Relaxed structures from a DFT study of N2 adsorbed on TiN(111), with a full layer of O in the places of the next N, and H on one O in three

They can include metastable forms and reference structures, such as a clean host or a free molecule. Learned potentials proposed many of the starting structures, and made any amorphous part.

A slab (H4N38O24Ti48), relaxed in r2SCAN+rVV10 with the first 48 atoms held:
114
Lattice="10.3475 0 0 -5.1737 8.9612 0 0 0 27" pbc="T T F"
O 1.725 0 5
O 6.898 0 5
O -0.862 1.494 5
O 4.311 1.494 5
O 1.725 2.987 5
O 6.898 2.987 5
O -0.862 4.481 5
O 4.311 4.481 5
O -3.449 5.974 5
O 1.725 5.974 5
O -0.862 7.468 5
O 4.311 7.468 5
Ti 3.449 0 5.95
Ti 8.623 0 5.95
Ti 0.862 1.494 5.95
Ti 6.036 1.494 5.95
Ti -1.725 2.987 5.95
Ti 3.449 2.987 5.95
Ti 0.862 4.481 5.95
Ti 6.036 4.481 5.95
Ti -1.725 5.974 5.95
Ti 3.449 5.974 5.95
Ti -4.311 7.468 5.95
Ti 0.862 7.468 5.95
N 0 0 7.17
N 5.174 0 7.17
N 2.587 1.494 7.17
N 7.761 1.494 7.17
N 0 2.987 7.17
N 5.174 2.987 7.17
N -2.587 4.481 7.17
N 2.587 4.481 7.17
N 0 5.974 7.17
N 5.174 5.974 7.17
N -2.587 7.468 7.17
N 2.587 7.468 7.17
Ti 1.725 0 8.389
Ti 6.898 0 8.389
Ti -0.862 1.494 8.389
Ti 4.311 1.494 8.389
Ti 1.725 2.987 8.389
Ti 6.898 2.987 8.389
Ti -0.862 4.481 8.389
Ti 4.311 4.481 8.389
Ti -3.449 5.974 8.389
Ti 1.725 5.974 8.389
Ti -0.862 7.468 8.389
Ti 4.311 7.468 8.389
N 0.86 1.498 9.616
N 6.034 1.498 9.616
N -1.72 2.988 9.616
N 3.454 2.988 9.616
N 0.86 4.477 9.614
N 6.034 4.477 9.614
N -1.726 5.978 9.616
N 3.448 5.978 9.616
N -4.307 7.468 9.616
N 0.867 7.468 9.616
N -1.727 8.958 9.613
N 3.447 8.958 9.614
Ti 0 -0.001 10.838
Ti 5.174 -0.001 10.837
Ti 2.586 1.493 10.837
Ti 7.76 1.493 10.838
Ti -2.587 4.48 10.839
Ti 2.587 4.48 10.838
Ti -0.001 5.974 10.838
Ti 5.173 5.974 10.839
Ti 0.001 2.989 10.856
Ti 5.175 2.99 10.857
Ti -2.586 7.47 10.857
Ti 2.588 7.469 10.856
N -0.858 1.502 12.068
N 4.316 1.502 12.067
N 1.712 2.987 12.069
N 6.885 2.987 12.07
N -0.856 4.47 12.07
N 4.318 4.47 12.07
N -3.445 5.982 12.07
N 1.729 5.982 12.068
N -0.875 7.467 12.068
N 4.299 7.468 12.07
N -3.444 8.95 12.068
N 1.731 8.95 12.069
Ti 3.489 0.068 13.25
Ti 0.904 1.423 13.25
Ti 0.781 7.469 13.25
Ti 8.664 0.071 13.257
Ti 6.077 1.425 13.25
Ti 3.369 2.988 13.25
Ti 8.541 2.987 13.25
Ti 0.903 4.552 13.257
Ti 6.077 4.551 13.26
Ti -1.684 5.905 13.253
Ti 3.49 5.904 13.25
Ti 5.956 7.468 13.253
O 2.586 1.49 14.27
O 7.759 1.49 14.272
O 2.585 4.477 14.272
O 7.759 4.478 14.272
O -0.001 5.972 14.272
O 5.172 5.971 14.272
O -0.002 8.958 14.27
O 5.172 8.959 14.272
O -0.002 2.984 14.384
O 5.171 2.983 14.385
O -2.587 7.468 14.386
O 2.585 7.465 14.384
H -0.008 2.98 15.346
H 5.161 2.965 15.348
H -2.582 7.477 15.349
H 2.585 7.457 15.346
N 3.65 0.338 17.025
N 4.196 1.283 16.977

A slab (H4N38O24Ti48), relaxed in rev-vdW-DF2 with the first 48 atoms held:
114
Lattice="10.362 0 0 -5.181 8.9737 0 0 0 27.0378" pbc="T T F"
O 1.727 0 5.007
O 6.908 0 5.007
O -0.863 1.496 5.007
O 4.317 1.496 5.007
O 1.727 2.991 5.007
O 6.908 2.991 5.007
O -0.863 4.487 5.007
O 4.317 4.487 5.007
O -3.454 5.982 5.007
O 1.727 5.982 5.007
O -0.863 7.479 5.007
O 4.317 7.479 5.007
Ti 3.454 0 5.958
Ti 8.635 0 5.958
Ti 0.863 1.496 5.958
Ti 6.045 1.496 5.958
Ti -1.727 2.991 5.958
Ti 3.454 2.991 5.958
Ti 0.863 4.487 5.958
Ti 6.045 4.487 5.958
Ti -1.727 5.982 5.958
Ti 3.454 5.982 5.958
Ti -4.317 7.479 5.958
Ti 0.863 7.479 5.958
N 0 0 7.18
N 5.181 0 7.18
N 2.591 1.496 7.18
N 7.772 1.496 7.18
N 0 2.991 7.18
N 5.181 2.991 7.18
N -2.591 4.487 7.18
N 2.591 4.487 7.18
N 0 5.982 7.18
N 5.181 5.982 7.18
N -2.591 7.479 7.18
N 2.591 7.479 7.18
Ti 1.727 0 8.401
Ti 6.908 0 8.401
Ti -0.863 1.496 8.401
Ti 4.317 1.496 8.401
Ti 1.727 2.991 8.401
Ti 6.908 2.991 8.401
Ti -0.863 4.487 8.401
Ti 4.317 4.487 8.401
Ti -3.454 5.982 8.401
Ti 1.727 5.982 8.401
Ti -0.863 7.479 8.401
Ti 4.317 7.479 8.401
N 0.862 1.5 9.629
N 6.043 1.5 9.629
N -1.722 2.992 9.629
N 3.458 2.992 9.629
N 0.862 4.483 9.627
N 6.042 4.484 9.627
N -1.729 5.987 9.629
N 3.452 5.987 9.629
N -4.313 7.479 9.629
N 0.868 7.479 9.629
N -1.729 8.97 9.627
N 3.452 8.97 9.627
Ti 0 -0.001 10.854
Ti 5.181 0 10.853
Ti 2.59 1.495 10.854
Ti 7.771 1.496 10.853
Ti 0.001 2.993 10.872
Ti 5.182 2.994 10.871
Ti -2.591 4.486 10.852
Ti 2.59 4.487 10.853
Ti 0 5.982 10.852
Ti 5.181 5.982 10.853
Ti -2.589 7.481 10.872
Ti 2.592 7.481 10.871
N -0.858 1.504 12.083
N 4.322 1.504 12.084
N 1.714 2.991 12.084
N 6.895 2.991 12.084
N -0.857 4.476 12.082
N 4.324 4.476 12.084
N -3.45 5.992 12.082
N 1.732 5.991 12.082
N -0.876 7.48 12.083
N 4.305 7.479 12.085
N -3.447 8.963 12.086
N 1.734 8.963 12.084
Ti 3.494 0.07 13.276
Ti 8.676 0.072 13.274
Ti 0.904 1.427 13.27
Ti 6.085 1.427 13.267
Ti 3.373 2.992 13.268
Ti 8.556 2.992 13.267
Ti 0.904 4.557 13.274
Ti 6.086 4.558 13.273
Ti -1.688 5.916 13.261
Ti 3.494 5.913 13.267
Ti 0.783 7.478 13.267
Ti 5.965 7.479 13.27
O 2.59 1.493 14.298
O 7.77 1.494 14.298
O 2.588 4.485 14.298
O 7.77 4.485 14.296
O -0.002 5.98 14.296
O 5.18 5.979 14.298
O -0.001 8.971 14.298
O 5.179 8.971 14.298
O -0.002 2.99 14.409
O 5.179 2.989 14.409
O -2.59 7.473 14.411
O 2.589 7.476 14.409
H -0.013 2.998 15.383
H 5.174 2.982 15.381
H -2.586 7.456 15.385
H 2.589 7.473 15.381
N -0.963 4.634 17.076
N -1.506 5.587 17.153

A slab (H4N38O24Ti48), relaxed in vdW-DF2 with the first 48 atoms held:
114
Lattice="10.6041 0 0 -5.3021 9.1834 0 0 0 27.6696" pbc="T T F"
O 1.768 0 5.124
O 7.069 0 5.124
O -0.883 1.531 5.124
O 4.418 1.531 5.124
O 1.768 3.061 5.124
O 7.069 3.061 5.124
O -0.883 4.592 5.124
O 4.418 4.592 5.124
O -3.535 6.122 5.124
O 1.768 6.122 5.124
O -0.883 7.653 5.124
O 4.418 7.653 5.124
Ti 3.534 0 6.098
Ti 8.837 0 6.098
Ti 0.883 1.531 6.098
Ti 6.186 1.531 6.098
Ti -1.768 3.061 6.098
Ti 3.534 3.061 6.098
Ti 0.883 4.592 6.098
Ti 6.186 4.592 6.098
Ti -1.768 6.122 6.098
Ti 3.534 6.122 6.098
Ti -4.418 7.653 6.098
Ti 0.883 7.653 6.098
N 0 0 7.348
N 5.302 0 7.348
N 2.651 1.531 7.348
N 7.953 1.531 7.348
N 0 3.061 7.348
N 5.302 3.061 7.348
N -2.651 4.592 7.348
N 2.651 4.592 7.348
N 0 6.122 7.348
N 5.302 6.122 7.348
N -2.651 7.653 7.348
N 2.651 7.653 7.348
Ti 1.768 0 8.597
Ti 7.069 0 8.597
Ti -0.883 1.531 8.597
Ti 4.418 1.531 8.597
Ti 1.768 3.061 8.597
Ti 7.069 3.061 8.597
Ti -0.883 4.592 8.597
Ti 4.418 4.592 8.597
Ti -3.535 6.122 8.597
Ti 1.768 6.122 8.597
Ti -0.883 7.653 8.597
Ti 4.418 7.653 8.597
N 0.882 1.535 9.853
N 6.184 1.535 9.853
N -1.762 3.062 9.852
N 3.539 3.062 9.853
N 0.881 4.587 9.85
N 6.183 4.588 9.851
N -1.769 6.127 9.852
N 3.533 6.127 9.853
N -4.413 7.654 9.853
N 0.889 7.654 9.852
N -1.77 9.18 9.851
N 3.533 9.179 9.851
Ti 0.001 -0.001 11.099
Ti 5.302 -0.001 11.098
Ti 2.65 1.53 11.099
Ti 7.952 1.53 11.098
Ti 0.002 3.064 11.131
Ti 5.303 3.064 11.131
Ti -2.651 4.59 11.096
Ti 2.651 4.591 11.098
Ti 0 6.122 11.096
Ti 5.302 6.122 11.098
Ti -2.649 7.656 11.131
Ti 2.653 7.657 11.131
N -0.879 1.538 12.366
N 4.422 1.537 12.366
N 1.756 3.061 12.367
N 7.058 3.061 12.366
N -0.878 4.582 12.364
N 4.424 4.583 12.367
N -3.532 6.13 12.364
N 1.772 6.13 12.364
N -0.894 7.655 12.365
N 4.408 7.653 12.367
N -3.529 9.175 12.369
N 1.773 9.174 12.366
Ti 3.581 0.082 13.591
Ti 8.884 0.083 13.588
Ti 0.93 1.452 13.584
Ti 6.233 1.451 13.58
Ti 3.442 3.063 13.58
Ti 8.745 3.063 13.579
Ti 0.931 4.674 13.587
Ti 6.234 4.675 13.587
Ti -1.722 6.046 13.57
Ti 3.582 6.043 13.58
Ti 0.79 7.653 13.58
Ti 6.094 7.655 13.583
O 2.651 1.529 14.608
O 7.952 1.53 14.607
O 2.649 4.591 14.607
O 7.952 4.591 14.605
O -0.002 6.12 14.604
O 5.302 6.119 14.608
O -0.001 9.181 14.608
O 5.3 9.181 14.608
O -0.002 3.062 14.725
O 5.301 3.059 14.723
O -2.65 7.647 14.726
O 2.65 7.651 14.723
H -0.012 3.071 15.696
H 5.296 3.054 15.694
H -2.643 7.626 15.697
H 2.649 7.648 15.694
N -0.999 4.798 17.413
N -1.548 5.75 17.456
